Relaxed crystal structures

Sr3Tl2Ge (Cmcm), relaxed in r2SCAN+rVV10:
{"group": "Cmcm", "cell": {"a": 4.626, "b": 12.173, "c": 14.062}, "sites": [["Sr", "4c", 0, 0.1455, 0.25], ["Sr", "8f", 0, 0.1334, 0.5961], ["Tl", "8f", 0, 0.4178, 0.5849], ["Ge", "4c", 0, 0.4354, 0.25]]}

SrZnGe (P63/mmc), relaxed in r2SCAN+rVV10:
{"group": "P6_3/mmc", "cell": {"a": 4.325, "c": 8.917}, "sites": [["Sr", "2a", 0, 0, 0], ["Zn", "2c", "1/3", "2/3", 0.25], ["Ge", "2d", "1/3", "2/3", 0.75]]}

KAlGe (P4/nmm), relaxed in r2SCAN+rVV10:
{"group": "P4/nmm", "origin": 2, "cell": {"a": 4.276, "c": 8.167}, "sites": [["K", "2c", 0.25, 0.25, 0.6483], ["Al", "2a", 0.75, 0.25, 0], ["Ge", "2c", 0.25, 0.25, 0.1865]]}

Ca3Ga2Ge (Cmcm), relaxed in r2SCAN+rVV10:
{"group": "Cmcm", "cell": {"a": 4.369, "b": 11.111, "c": 12.531}, "sites": [["Ca", "4c", 0, 0.143, 0.25], ["Ca", "8f", 0, 0.1406, 0.5875], ["Ga", "8f", 0, 0.4301, 0.5833], ["Ge", "4c", 0, 0.4338, 0.25]]}

KGaGe (P63/mmc), relaxed in PBE:
{"group": "P6_3/mmc", "cell": {"a": 4.29, "c": 11}, "sites": [["K", "2a", 0, 0, 0], ["Ga", "2c", "1/3", "2/3", 0.25], ["Ge", "2d", "1/3", "2/3", 0.75]]}

KTlGe (P63/mmc), relaxed in r2SCAN+rVV10:
{"group": "P6_3/mmc", "cell": {"a": 4.607, "c": 10.557}, "sites": [["K", "2a", 0, 0, 0], ["Tl", "2c", "1/3", "2/3", 0.25], ["Ge", "2d", "1/3", "2/3", 0.75]]}

K2Ga6Ge (P6/m), relaxed in PBE:
{"group": "P6/m", "cell": {"a": 7.359, "c": 6.448}, "sites": [["K", "2d", "1/3", "2/3", 0.5], ["Ga", "6j", 0.428, 0.1414, 0], ["Ge", "1a", 0, 0, 0]]}

TlGeH (P-3m1), relaxed in r2SCAN+rVV10:
{"group": "P-3m1", "cell": {"a": 3.906, "c": 10.318}, "sites": [["Tl", "2d", "1/3", "2/3", 0.6154], ["Ge", "2d", "1/3", "2/3", 0.0379], ["H", "2d", "1/3", "2/3", 0.1879]]}

Sr3Tl2Ge (Cmcm), relaxed in PBE:
{"group": "Cmcm", "cell": {"a": 4.673, "b": 12.347, "c": 14.378}, "sites": [["Sr", "4c", 0, 0.1454, 0.25], ["Sr", "8f", 0, 0.1321, 0.5984], ["Tl", "8f", 0, 0.4163, 0.5848], ["Ge", "4c", 0, 0.4351, 0.25]]}

KZnAl3Ge (Cmcm), relaxed in PBE:
{"group": "Cmcm", "cell": {"a": 4.032, "b": 35.041, "c": 4.038}, "sites": [["Zn", "4c", 0, 0.0267, 0.25], ["Al", "4c", 0, 0.4698, 0.25], ["Al", "4c", 0, 0.5876, 0.25], ["Al", "4c", 0, 0.912, 0.25], ["Ge", "4c", 0, 0.136, 0.25], ["K", "4c", 0, 0.3137, 0.25]]}

Sr3In2Ge (Cmcm), relaxed in r2SCAN+rVV10:
{"group": "Cmcm", "cell": {"a": 4.707, "b": 12.239, "c": 13.808}, "sites": [["Sr", "4c", 0, 0.1462, 0.25], ["Sr", "8f", 0, 0.1374, 0.5947], ["In", "8f", 0, 0.4263, 0.5859], ["Ge", "4c", 0, 0.4356, 0.25]]}

KTlGe (P42/mmc), relaxed in r2SCAN+rVV10:
{"group": "P4_2/mmc", "cell": {"a": 4.07, "c": 11.895}, "sites": [["K", "2e", 0, 0, 0.25], ["Tl", "2c", 0, 0.5, 0], ["Ge", "2d", 0, 0.5, 0.5]]}
